Relaxed structures from a DFT study of a kink in the step along [011] on the (100) surface of Ni (Fm-3m); unreconstructed, from the vicinal (11 -2 1) surface with kinks 7.3 Å apart and terraces 9.0 Å wide

They can include metastable forms, forms that only their symmetry keeps from distorting, and reference structures, such as a clean host or a free molecule. Many lattices were held, and may come from another functional.

A slab (25 Ni atoms, net moment 16.4 μB), relaxed in PBEsol:
25
Lattice="2.4481 0 0 1.224 8.7414 0 0 0 23.6" pbc="T T F"
Ni 2.448 6.204 6.102
Ni 2.448 8.572 6.54
Ni 1.224 2.212 6.988
Ni 1.224 4.597 7.373
Ni 1.224 7.044 7.944
Ni 2.448 0.71 8.412
Ni 2.448 3.101 8.866
Ni 2.448 5.474 9.35
Ni 2.448 7.896 9.866
Ni 1.224 1.555 10.361
Ni 1.224 3.943 10.825
Ni 1.224 6.333 11.297
Ni 0 0 11.8
Ni 2.448 2.409 12.303
Ni 2.448 4.798 12.775
Ni 2.448 7.186 13.239
Ni 1.224 0.846 13.734
Ni 1.224 3.268 14.25
Ni 1.224 5.641 14.734
Ni 1.224 8.031 15.188
Ni 2.448 1.698 15.656
Ni 2.448 4.145 16.227
Ni 2.448 6.53 16.612
Ni 1.224 0.169 17.06
Ni 1.224 2.537 17.498

A slab (5 Ni atoms, net moment 3.4 μB), relaxed in PBEsol:
5
Lattice="2.4481 0 0 0 2.4481 0 0 0 18.9" pbc="T T F"
Ni 0 0 6.035
Ni 1.224 1.224 7.705
Ni 0 0 9.45
Ni 1.224 1.224 11.195
Ni 0 0 12.865

A slab (6 Ni atoms, net moment 4 μB), relaxed in PBEsol:
6
Lattice="2.4481 0 0 0 2.4481 0 0 0 20.7" pbc="T T F"
Ni 0 0 6.069
Ni 1.224 1.224 7.739
Ni 0 0 9.482
Ni 1.224 1.224 11.218
Ni 0 0 12.961
Ni 1.224 1.224 14.631

A slab (7 Ni atoms, net moment 4.6 μB), relaxed in PBEsol:
7
Lattice="2.4481 0 0 0 2.4481 0 0 0 22.4" pbc="T T F"
Ni 0 0 6.054
Ni 1.224 1.224 7.724
Ni 0 0 9.467
Ni 1.224 1.224 11.2
Ni 0 0 12.933
Ni 1.224 1.224 14.676
Ni 0 0 16.346

A slab (8 Ni atoms, net moment 5.2 μB), relaxed in PBEsol:
8
Lattice="2.4481 0 0 0 2.4481 0 0 0 24.1" pbc="T T F"
Ni 0 0 6.039
Ni 1.224 1.224 7.708
Ni 0 0 9.452
Ni 1.224 1.224 11.184
Ni 0 0 12.916
Ni 1.224 1.224 14.648
Ni 0 0 16.392
Ni 1.224 1.224 18.061

A slab (9 Ni atoms, net moment 5.8 μB), relaxed in PBEsol:
9
Lattice="2.4481 0 0 0 2.4481 0 0 0 25.8" pbc="T T F"
Ni 0 0 6.023
Ni 1.224 1.224 7.692
Ni 0 0 9.435
Ni 1.224 1.224 11.169
Ni 0 0 12.9
Ni 1.224 1.224 14.631
Ni 0 0 16.365
Ni 1.224 1.224 18.108
Ni 0 0 19.777

A slab (10 Ni atoms, net moment 6.4 μB), relaxed in PBEsol:
10
Lattice="2.4481 0 0 0 2.4481 0 0 0 27.6" pbc="T T F"
Ni 0 0 6.056
Ni 1.224 1.224 7.725
Ni 0 0 9.469
Ni 1.224 1.224 11.202
Ni 0 0 12.935
Ni 1.224 1.224 14.665
Ni 0 0 16.398
Ni 1.224 1.224 18.131
Ni 0 0 19.875
Ni 1.224 1.224 21.544

A slab (11 Ni atoms, net moment 7.1 μB), relaxed in PBEsol:
11
Lattice="2.4481 0 0 0 2.4481 0 0 0 29.3" pbc="T T F"
Ni 0 0 6.034
Ni 1.224 1.224 7.703
Ni 0 0 9.448
Ni 1.224 1.224 11.183
Ni 0 0 12.916
Ni 1.224 1.224 14.65
Ni 0 0 16.384
Ni 1.224 1.224 18.117
Ni 0 0 19.852
Ni 1.224 1.224 21.597
Ni 0 0 23.266

A slab (12 Ni atoms, net moment 7.7 μB), relaxed in PBEsol:
12
Lattice="2.4481 0 0 0 2.4481 0 0 0 31" pbc="T T F"
Ni 0 0 6.024
Ni 1.224 1.224 7.693
Ni 0 0 9.438
Ni 1.224 1.224 11.171
Ni 0 0 12.903
Ni 1.224 1.224 14.633
Ni 0 0 16.367
Ni 1.224 1.224 18.097
Ni 0 0 19.829
Ni 1.224 1.224 21.562
Ni 0 0 23.307
Ni 1.224 1.224 24.976

A slab (13 Ni atoms, net moment 8.3 μB), relaxed in PBEsol:
13
Lattice="2.4481 0 0 0 2.4481 0 0 0 32.8" pbc="T T F"
Ni 0 0 6.054
Ni 1.224 1.224 7.724
Ni 0 0 9.468
Ni 1.224 1.224 11.202
Ni 0 0 12.934
Ni 1.224 1.224 14.666
Ni 0 0 16.4
Ni 1.224 1.224 18.134
Ni 0 0 19.866
Ni 1.224 1.224 21.598
Ni 0 0 23.332
Ni 1.224 1.224 25.076
Ni 0 0 26.746

A slab (14 Ni atoms, net moment 8.9 μB), relaxed in PBEsol:
14
Lattice="2.4481 0 0 0 2.4481 0 0 0 34.5" pbc="T T F"
Ni 0 0 6.039
Ni 1.224 1.224 7.708
Ni 0 0 9.452
Ni 1.224 1.224 11.186
Ni 0 0 12.918
Ni 1.224 1.224 14.65
Ni 0 0 16.383
Ni 1.224 1.224 18.117
Ni 0 0 19.85
Ni 1.224 1.224 21.582
Ni 0 0 23.314
Ni 1.224 1.224 25.048
Ni 0 0 26.792
Ni 1.224 1.224 28.461

A slab (15 Ni atoms, net moment 9.6 μB), relaxed in PBEsol:
15
Lattice="2.4481 0 0 0 2.4481 0 0 0 36.2" pbc="T T F"
Ni 0 0 6.023
Ni 1.224 1.224 7.693
Ni 0 0 9.437
Ni 1.224 1.224 11.17
Ni 0 0 12.903
Ni 1.224 1.224 14.634
Ni 0 0 16.367
Ni 1.224 1.224 18.1
Ni 0 0 19.833
Ni 1.224 1.224 21.566
Ni 0 0 23.297
Ni 1.224 1.224 25.03
Ni 0 0 26.763
Ni 1.224 1.224 28.507
Ni 0 0 30.177

A slab (79 Ni atoms, net moment 51.9 μB), relaxed in PBEsol:
79
Lattice="7.7415 0 0 1.5483 8.6898 0 0 0 24" pbc="T T F"
Ni 3.845 5.22 6.123
Ni 1.554 5.953 6.265
Ni 6.98 6.705 6.395
Ni 4.651 7.447 6.537
Ni 2.325 8.197 6.685
Ni 6.195 0.261 6.83
Ni 3.873 1.021 6.966
Ni 1.543 1.77 7.115
Ni 6.959 2.523 7.259
Ni 4.641 3.301 7.354
Ni 2.307 4.03 7.476
Ni 7.732 4.79 7.629
Ni 5.451 5.563 7.804
Ni 3.106 6.348 8.018
Ni 8.508 7.107 8.17
Ni 6.188 7.871 8.317
Ni 3.872 8.642 8.472
Ni 7.739 0.701 8.619
Ni 5.414 1.464 8.758
Ni 3.097 2.22 8.9
Ni 0.773 2.973 9.05
Ni 6.19 3.726 9.201
Ni 3.874 4.476 9.354
Ni 1.544 5.228 9.511
Ni 6.967 5.987 9.677
Ni 4.649 6.755 9.843
Ni 2.322 7.518 10
Ni 7.741 8.278 10.164
Ni 3.875 0.349 10.317
Ni 1.547 1.115 10.472
Ni 6.963 1.869 10.625
Ni 4.642 2.625 10.773
Ni 2.322 3.384 10.919
Ni 7.741 4.132 11.07
Ni 5.419 4.889 11.22
Ni 3.097 5.648 11.366
Ni 8.515 6.402 11.527
Ni 6.196 7.164 11.685
Ni 3.87 7.929 11.841
Ni 0 0 12
Ni 5.419 0.761 12.159
Ni 3.094 1.525 12.315
Ni 0.774 2.288 12.473
Ni 6.193 3.042 12.634
Ni 3.871 3.801 12.78
Ni 1.549 4.558 12.93
Ni 6.968 5.306 13.081
Ni 4.648 6.065 13.227
Ni 2.327 6.821 13.375
Ni 7.742 7.575 13.528
Ni 5.415 8.34 13.683
Ni 1.549 0.412 13.836
Ni 6.968 1.172 14
Ni 4.641 1.935 14.157
Ni 2.323 2.703 14.323
Ni 7.745 3.461 14.489
Ni 5.416 4.214 14.646
Ni 3.1 4.964 14.799
Ni 8.517 5.716 14.95
Ni 6.193 6.469 15.1
Ni 3.876 7.226 15.242
Ni 1.551 7.989 15.381
Ni 5.418 0.048 15.528
Ni 3.101 0.818 15.683
Ni 0.782 1.582 15.83
Ni 6.183 2.342 15.982
Ni 3.839 3.127 16.196
Ni 1.558 3.9 16.371
Ni 6.983 4.659 16.524
Ni 4.648 5.389 16.646
Ni 2.33 6.166 16.741
Ni 7.747 6.92 16.885
Ni 5.417 7.669 17.034
Ni 3.095 8.429 17.17
Ni 6.965 0.493 17.315
Ni 4.639 1.243 17.463
Ni 2.31 1.985 17.605
Ni 7.736 2.737 17.735
Ni 5.445 3.47 17.877

A slab (19 Ni atoms, net moment 12.7 μB), relaxed in PBEsol:
19
Lattice="2.4481 0 0 1.224 8.7414 0 0 0 20.7" pbc="T T F"
Ni 1.224 4.658 6.11
Ni 1.224 7.023 6.542
Ni 2.448 0.669 6.992
Ni 2.448 3.063 7.394
Ni 2.448 5.499 7.954
Ni 2.448 7.901 8.412
Ni 1.224 1.555 8.865
Ni 1.224 3.94 9.374
Ni 1.224 6.351 9.883
Ni 0 0 10.35
Ni 2.448 2.391 10.817
Ni 2.448 4.801 11.326
Ni 2.448 7.187 11.835
Ni 1.224 0.84 12.288
Ni 1.224 3.242 12.746
Ni 1.224 5.679 13.306
Ni 1.224 8.072 13.708
Ni 2.448 1.718 14.158
Ni 2.448 4.083 14.59

A slab (60 Ni atoms, net moment 40.3 μB), relaxed in PBEsol:
60
Lattice="7.7415 0 0 1.5483 8.6898 0 0 0 21.1" pbc="T T F"
Ni 3.462 3.741 6.148
Ni 1.165 4.477 6.286
Ni 6.596 5.218 6.408
Ni 4.267 5.962 6.552
Ni 1.939 6.718 6.7
Ni 7.357 7.473 6.834
Ni 5.033 8.233 6.974
Ni 1.151 0.295 7.121
Ni 6.571 1.054 7.276
Ni 4.257 1.828 7.373
Ni 1.916 2.559 7.493
Ni 7.342 3.317 7.658
Ni 5.065 4.086 7.83
Ni 2.719 4.873 8.04
Ni 8.12 5.633 8.188
Ni 5.804 6.392 8.325
Ni 3.487 7.163 8.477
Ni 8.898 7.913 8.627
Ni 6.572 8.673 8.761
Ni 2.706 0.745 8.903
Ni 0.385 1.493 9.06
Ni 5.803 2.244 9.221
Ni 3.484 3.001 9.374
Ni 1.154 3.755 9.537
Ni 6.579 4.517 9.709
Ni 4.263 5.282 9.867
Ni 1.938 6.044 10.022
Ni 7.355 6.797 10.181
Ni 5.042 7.558 10.325
Ni 2.715 8.316 10.475
Ni 6.575 0.374 10.625
Ni 4.247 1.132 10.775
Ni 1.935 1.893 10.919
Ni 7.351 2.646 11.078
Ni 5.026 3.408 11.233
Ni 2.711 4.173 11.391
Ni 8.136 4.934 11.563
Ni 5.806 5.689 11.726
Ni 3.487 6.446 11.879
Ni 8.904 7.197 12.04
Ni 6.583 7.945 12.197
Ni 2.718 0.017 12.339
Ni 0.391 0.777 12.473
Ni 5.802 1.526 12.623
Ni 3.486 2.298 12.775
Ni 1.17 3.057 12.912
Ni 6.571 3.816 13.06
Ni 4.225 4.604 13.27
Ni 1.947 5.372 13.442
Ni 7.373 6.13 13.607
Ni 5.032 6.862 13.727
Ni 2.719 7.636 13.824
Ni 8.138 8.394 13.979
Ni 4.257 0.457 14.126
Ni 1.933 1.217 14.266
Ni 7.351 1.972 14.4
Ni 5.023 2.728 14.548
Ni 2.694 3.472 14.692
Ni 8.125 4.213 14.814
Ni 5.827 4.949 14.952
